Relaxed structures from a DFT study of the reaction Mg (adatom) + Ga (top layer) → Mg (top layer) + Ga (adatom) (an adatom's exchange into the top layer) on clean GaP(110)

They can include metastable forms and reference structures, such as a clean host or a free molecule. Learned potentials proposed many of the starting structures, and made any amorphous part.

A slab (Ga30H12MgP30), relaxed in r2SCAN+rVV10 with the first 24 atoms held:
73
Lattice="11.5332 0 0 0 10.8736 0 0 0 22.5" pbc="T T F"
H 1.922 3.625 6
H 5.767 3.625 6
H 9.611 3.625 6
H 1.922 9.062 6
H 5.767 9.062 6
H 9.611 9.062 6
H 0 0.534 6.114
H 3.844 0.534 6.114
H 7.689 0.534 6.114
H 0 5.97 6.114
H 3.844 5.97 6.114
H 7.689 5.97 6.114
P 0 1.359 7.282
P 3.844 1.359 7.282
P 7.689 1.359 7.282
Ga 1.922 2.718 7.282
Ga 5.767 2.718 7.282
Ga 9.611 2.718 7.282
P 0 6.796 7.282
P 3.844 6.796 7.282
P 7.689 6.796 7.282
Ga 1.922 8.155 7.282
Ga 5.767 8.155 7.282
Ga 9.611 8.155 7.282
Ga 7.689 10.782 9.128
P 1.922 4.002 9.222
P 5.757 4.022 9.217
P 9.621 4.022 9.217
Ga 0.009 5.376 9.18
Ga 3.836 5.376 9.18
Ga 7.689 5.367 9.189
P 1.922 9.439 9.225
P 5.76 9.447 9.209
P 9.618 9.447 9.209
Ga 0.002 10.806 9.174
Ga 3.843 10.806 9.174
P 7.689 1.353 10.99
P 3.854 1.257 11.134
P 11.524 1.257 11.134
Ga 1.922 2.605 11.106
Ga 5.742 2.676 11.133
Ga 9.636 2.676 11.133
P 7.689 6.722 11.145
Ga 1.922 8.043 11.113
Ga 5.755 8.054 11.099
Ga 9.622 8.053 11.099
P 0.001 6.673 11.155
P 3.844 6.673 11.155
Ga 7.689 0.033 12.856
P 1.923 3.929 13.043
P 1.922 9.411 13.037
P 5.783 9.433 13.024
P 9.594 9.433 13.024
P 5.81 3.997 13.108
P 9.569 3.996 13.108
Ga 0.016 5.322 13.146
Ga 3.829 5.323 13.146
Ga 0.005 10.795 13.117
Ga 3.839 10.796 13.117
Ga 7.691 5.527 13.198
Ga 9.694 7.449 14.32
Ga 5.681 7.453 14.324
Ga 1.923 2.181 14.55
Ga 5.687 2.155 14.498
Ga 9.693 2.154 14.498
Ga 1.921 7.648 14.535
P 7.689 1.057 15.044
Mg 7.69 9.364 15.121
P 0.025 1.04 15.214
P 3.821 1.04 15.214
P 0.05 6.504 15.204
P 3.793 6.504 15.203
P 7.687 6.785 15.363

A slab (Ga30H12MgP30), relaxed in r2SCAN+rVV10 with the first 24 atoms held:
73
Lattice="11.5332 0 0 0 10.8736 0 0 0 22.5" pbc="T T F"
H 1.922 3.625 6
H 5.767 3.625 6
H 9.611 3.625 6
H 1.922 9.062 6
H 5.767 9.062 6
H 9.611 9.062 6
H 0 0.534 6.114
H 3.844 0.534 6.114
H 7.689 0.534 6.114
H 0 5.97 6.114
H 3.844 5.97 6.114
H 7.689 5.97 6.114
P 0 1.359 7.282
P 3.844 1.359 7.282
P 7.689 1.359 7.282
Ga 1.922 2.718 7.282
Ga 5.767 2.718 7.282
Ga 9.611 2.718 7.282
P 0 6.796 7.282
P 3.844 6.796 7.282
P 7.689 6.796 7.282
Ga 1.922 8.155 7.282
Ga 5.767 8.155 7.282
Ga 9.611 8.155 7.282
P 1.918 4.011 9.22
P 5.766 4.029 9.2
P 9.615 4.011 9.22
Ga 0 5.379 9.183
Ga 3.835 5.38 9.182
Ga 7.698 5.379 9.182
P 1.919 9.449 9.223
P 5.766 9.442 9.214
P 9.615 9.449 9.222
Ga 0 10.808 9.176
Ga 3.848 10.801 9.168
Ga 7.685 10.801 9.168
P 0 1.266 11.133
P 3.848 1.283 11.107
P 7.684 1.283 11.107
Ga 1.919 2.639 11.116
Ga 9.614 2.639 11.116
Ga 5.766 2.659 11.083
P 0 6.703 11.142
P 3.833 6.722 11.121
P 7.7 6.722 11.12
Ga 1.918 8.086 11.129
Ga 5.767 8.076 11.119
Ga 9.615 8.086 11.129
P 1.946 4.012 13.047
P 9.587 4.012 13.046
P 5.767 4.128 12.95
Ga 3.901 10.758 13.025
Ga 7.632 10.759 13.024
Ga 0 5.358 13.129
P 5.767 9.347 13.069
P 1.935 9.446 13.078
P 9.597 9.446 13.078
Ga 0 10.785 13.1
Ga 3.838 5.47 13.151
Ga 7.695 5.47 13.151
Ga 5.766 2.436 14.446
Ga 1.868 2.283 14.573
Ga 9.664 2.283 14.572
Ga 1.951 7.67 14.606
Ga 9.582 7.67 14.605
P 3.908 1.213 15.069
P 7.625 1.213 15.069
P 0 1.086 15.2
P 0 6.56 15.161
P 3.866 6.578 15.2
P 7.667 6.578 15.2
Ga 5.767 8.029 15.164
Mg 5.765 10.449 16.05

A slab (Ga30H12MgP30), relaxed in r2SCAN+rVV10 with the first 24 atoms held:
73
Lattice="11.5332 0 0 0 10.8736 0 0 0 22.5" pbc="T T F"
H 1.922 3.625 6
H 5.767 3.625 6
H 9.611 3.625 6
H 1.922 9.062 6
H 5.767 9.062 6
H 9.611 9.062 6
H 0 0.534 6.114
H 3.844 0.534 6.114
H 7.689 0.534 6.114
H 0 5.97 6.114
H 3.844 5.97 6.114
H 7.689 5.97 6.114
P 0 1.359 7.282
P 3.844 1.359 7.282
P 7.689 1.359 7.282
Ga 1.922 2.718 7.282
Ga 5.767 2.718 7.282
Ga 9.611 2.718 7.282
P 0 6.796 7.282
P 3.844 6.796 7.282
P 7.689 6.796 7.282
Ga 1.922 8.155 7.282
Ga 5.767 8.155 7.282
Ga 9.611 8.155 7.282
P 1.92 4.011 9.211
P 5.775 4.016 9.222
P 9.604 4.015 9.216
Ga 3.848 5.372 9.181
Ga 7.687 5.389 9.195
Ga 11.53 5.367 9.163
P 5.772 9.438 9.224
P 9.6 9.445 9.223
P 1.927 9.465 9.199
Ga 3.865 10.808 9.174
Ga 7.682 10.812 9.179
Ga 11.521 10.798 9.169
P 11.511 1.244 11.119
P 3.864 1.284 11.109
P 7.696 1.253 11.143
Ga 1.912 2.581 11.06
Ga 5.785 2.649 11.122
Ga 9.609 2.629 11.099
P 3.852 6.745 11.115
P 11.531 6.744 11.084
Ga 1.927 8.106 11.09
Ga 9.593 8.089 11.134
P 7.677 6.72 11.159
Ga 5.773 8.13 11.173
P 1.915 3.958 12.949
P 9.614 4.003 13.014
Ga 0.016 5.339 12.974
Ga 3.811 5.35 13.026
P 1.944 9.556 12.976
Ga 3.896 0.016 13.123
P 5.77 4.037 13.053
P 5.739 9.437 13.118
P 9.619 9.397 13.113
Ga 7.663 10.774 13.134
Ga 11.51 10.846 13.149
Ga 7.708 5.39 13.157
Ga 1.921 7.832 14.445
Ga 5.755 2.287 14.58
Ga 9.603 2.279 14.568
Ga 9.528 7.608 14.631
Ga 1.888 2.469 14.813
Mg 5.835 7.699 14.894
P 0.096 6.6 15.036
P 3.624 6.485 15.144
P 7.681 1.15 15.158
P 3.824 1.194 15.18
P 11.519 1.162 15.184
P 7.821 6.325 15.32
Ga 1.872 4.849 15.79
